Relaxed crystal structures

La2FeCrO6 (P21/c), relaxed in r2SCAN+U:
{"group": "P2_1/c", "cell": {"a": 5.539, "b": 5.546, "c": 9.59, "beta": 125.31}, "sites": [["La", "4e", 0.2438, 0.0298, 0.7501], ["Fe", "2a", 0, 0, 0], ["Cr", "2d", 0.5, 0, 0.5], ["O", "4e", 0.1805, 0.2153, 0.4605], ["O", "4e", 0.2454, 0.7194, 0.4605], ["O", "4e", 0.3262, 0.0137, 0.2522]]}

Ca2BiCrO6 (Cmc21), relaxed in r2SCAN+U:
{"group": "Cmc2_1", "cell": {"a": 8.881, "b": 11.819, "c": 5.537}, "sites": [["Ca", "8b", 0.1955, 0.105, 0], ["Bi", "4a", 0, 0.4088, 0.0163], ["Cr", "4a", 0, 0.1851, 0.4521], ["O", "4a", 0, 0.0508, 0.3339], ["O", "4a", 0, 0.1827, 0.758], ["O", "8b", 0.1519, 0.4951, 0.7538], ["O", "8b", 0.1526, 0.2484, 0.3246]]}

Ca2BiCrO6 (P21/c), relaxed in r2SCAN+U:
{"group": "P2_1/n", "cell": {"a": 5.484, "b": 5.657, "c": 7.838, "beta": 89.5}, "sites": [["Ca", "4e", 0.9843, 0.0563, 0.2489], ["Cr", "2c", 0, 0.5, 0], ["Bi", "2b", 0.5, 0, 0], ["O", "4e", 0.1047, 0.4622, 0.2427], ["O", "4e", 0.705, 0.3042, 0.0546], ["O", "4e", 0.1909, 0.2075, 0.9451]]}
